Relaxed surfaces of NiIr3 (I4/mmm)

Miller indices refer to the conventional cell with roughly a = 3.8 Å, c = 7.6 Å. A slab's termination, or an adsorbate's site, needn't be the most stable one. Unless it was free, the lattice is the bulk crystal's, which may come from another functional.

A (112) slab (15 Ir and 5 Ni atoms, net moment 7.3 μB), relaxed in r2SCAN:
20
Lattice="4.6255 0 0 0 5.3297 0 0 0 23.0326" pbc="T T F"
Ir 3.844 1.351 7.194
Ni 1.498 2.665 7.172
Ir 3.844 3.979 7.194
Ir 1.492 0 7.255
Ni 4.62 0 9.348
Ir 2.322 1.341 9.337
Ir 0.017 2.665 9.347
Ir 2.322 3.989 9.337
Ir 3.09 0 11.516
Ir 0.777 1.339 11.516
Ni 3.09 2.665 11.516
Ir 0.777 3.991 11.516
Ni 1.56 0 13.685
Ir 3.858 1.341 13.695
Ir 1.538 2.665 13.686
Ir 3.858 3.989 13.695
Ir 0.063 0 15.777
Ir 2.337 1.351 15.839
Ir 2.337 3.979 15.839
Ni 0.057 2.665 15.86

A (110) slab (24 Ir and 8 Ni atoms, net moment 10.8 μB), relaxed in r2SCAN:
32
Lattice="5.3297 0 0 0 7.5613 0 0 0 24.9794" pbc="T T F"
Ir 1.332 5.671 7.35
Ir 3.997 5.671 7.35
Ni 0 0.01 8.485
Ni 2.665 3.771 8.485
Ir 0 3.8 8.608
Ir 2.665 7.542 8.608
Ir 1.332 1.89 9.71
Ir 3.997 1.89 9.71
Ir 1.332 5.671 9.891
Ir 3.997 5.671 9.891
Ir 0 0.012 11.177
Ni 2.665 0.004 11.194
Ni 0 3.776 11.194
Ir 2.665 3.769 11.177
Ir 1.332 1.89 12.45
Ir 3.997 1.89 12.45
Ir 1.332 5.671 12.529
Ir 3.997 5.671 12.529
Ir 0 3.793 13.803
Ni 2.665 3.785 13.785
Ir 2.665 7.549 13.803
Ni 0 7.557 13.785
Ir 1.332 1.89 15.088
Ir 3.997 1.89 15.088
Ir 1.332 5.671 15.269
Ir 3.997 5.671 15.269
Ir 0 0.019 16.371
Ir 2.665 3.761 16.371
Ni 0 3.791 16.494
Ni 2.665 7.551 16.494
Ir 1.332 1.89 17.63
Ir 3.997 1.89 17.63

A (111) slab (27 Ir and 9 Ni atoms, net moment 12.4 μB), relaxed in r2SCAN with the first 16 atoms held:
36
Lattice="5.3297 0 0 -2.6648 8.0172 0 0 0 25.0016" pbc="T T F"
Ir -1.332 4.906 10.302
Ir 1.332 4.906 10.302
Ni 0 2.68 10.93
Ir 2.665 2.68 10.93
Ir 1.332 0.454 11.558
Ir 3.997 0.454 11.558
Ir 0 6.246 12.187
Ni 2.665 6.246 12.187
Ir -1.332 4.02 12.815
Ir 1.332 4.02 12.815
Ir 0 1.794 13.443
Ni 2.665 1.794 13.443
Ir -1.332 7.586 14.072
Ir 1.332 7.586 14.072
Ni 0 5.36 14.7
Ir 2.665 5.36 14.7
Ni 2.665 7.928 7.295
Ir 0 7.909 7.36
Ir -1.364 5.786 7.837
Ir 1.364 5.786 7.837
Ni 2.665 3.584 8.422
Ir 0 3.57 8.504
Ir 1.328 1.39 8.959
Ir 4.002 1.39 8.959
Ni 0 7.133 9.721
Ir 2.665 7.156 9.702
Ir 1.343 3.105 15.311
Ir 3.987 3.105 15.311
Ni 0 0.862 16.041
Ir 2.665 0.864 15.991
Ir -1.344 6.659 16.564
Ir 1.344 6.659 16.564
Ir 0 4.489 17.094
Ni 2.665 4.506 17.219
Ir 1.345 2.336 17.734
Ir 3.985 2.336 17.734

A (213) slab (48 Ir and 16 Ni atoms, net moment 23.3 μB), relaxed in r2SCAN:
64
Lattice="4.6255 0 0 -1.5549 16.5719 0 0 0 25.5282" pbc="T T F"
Ni 4.591 0.15 7.359
Ir 2.305 1.341 7.636
Ir -0.766 9.668 7.663
Ir -0.048 2.61 7.988
Ir 1.501 10.905 7.995
Ir 2.304 3.882 8.279
Ir -0.779 12.184 8.265
Ni -0.036 5.15 8.588
Ni 1.503 13.445 8.562
Ir 2.302 6.369 8.939
Ir -0.782 14.681 8.857
Ir 1.501 15.939 9.211
Ir -0.053 7.675 9.266
Ir 2.284 8.944 9.53
Ir 0.774 0.701 9.609
Ni 3.084 2.005 10
Ni 0.002 10.279 9.981
Ir 2.332 11.587 10.334
Ir 0.783 3.311 10.356
Ir 3.1 4.593 10.7
Ir 0.015 12.873 10.689
Ir 0.786 5.867 11.038
Ir 2.33 14.153 10.989
Ni 3.097 7.156 11.376
Ni 0.008 15.449 11.359
Ir 3.866 0.139 11.688
Ir 0.788 8.43 11.689
Ir 3.095 9.697 12.04
Ir 1.559 1.421 12.069
Ir 3.86 2.71 12.427
Ir 0.784 11.002 12.403
Ni 3.097 12.286 12.748
Ni 1.548 3.994 12.781
Ir 3.861 5.278 13.125
Ir 0.785 13.57 13.102
Ir 1.55 6.583 13.488
Ir 3.086 14.859 13.459
Ir 3.857 7.85 13.839
Ir 0.779 16.142 13.841
Ni 0.011 0.832 14.169
Ni 1.548 9.124 14.153
Ir 2.315 2.127 14.539
Ir -0.766 10.413 14.49
Ir 0.005 3.408 14.839
Ir 1.545 11.687 14.828
Ir 2.313 4.693 15.194
Ir -0.763 12.97 15.172
Ni 0.018 6.001 15.547
Ni 1.561 14.275 15.528
Ir -0.754 15.58 15.92
Ir 2.361 7.336 15.998
Ir 3.144 0.341 16.317
Ir 0.072 8.605 16.263
Ir 2.343 9.911 16.589
Ir 0.802 1.599 16.671
Ni 0.056 11.13 16.941
Ni 3.143 2.835 16.967
Ir 2.341 12.398 17.249
Ir 0.799 4.096 17.263
Ir 3.144 5.375 17.533
Ir 0.068 13.67 17.54
Ir 0.785 6.612 17.865
Ir 2.34 14.939 17.892
Ni 0.054 16.13 18.169
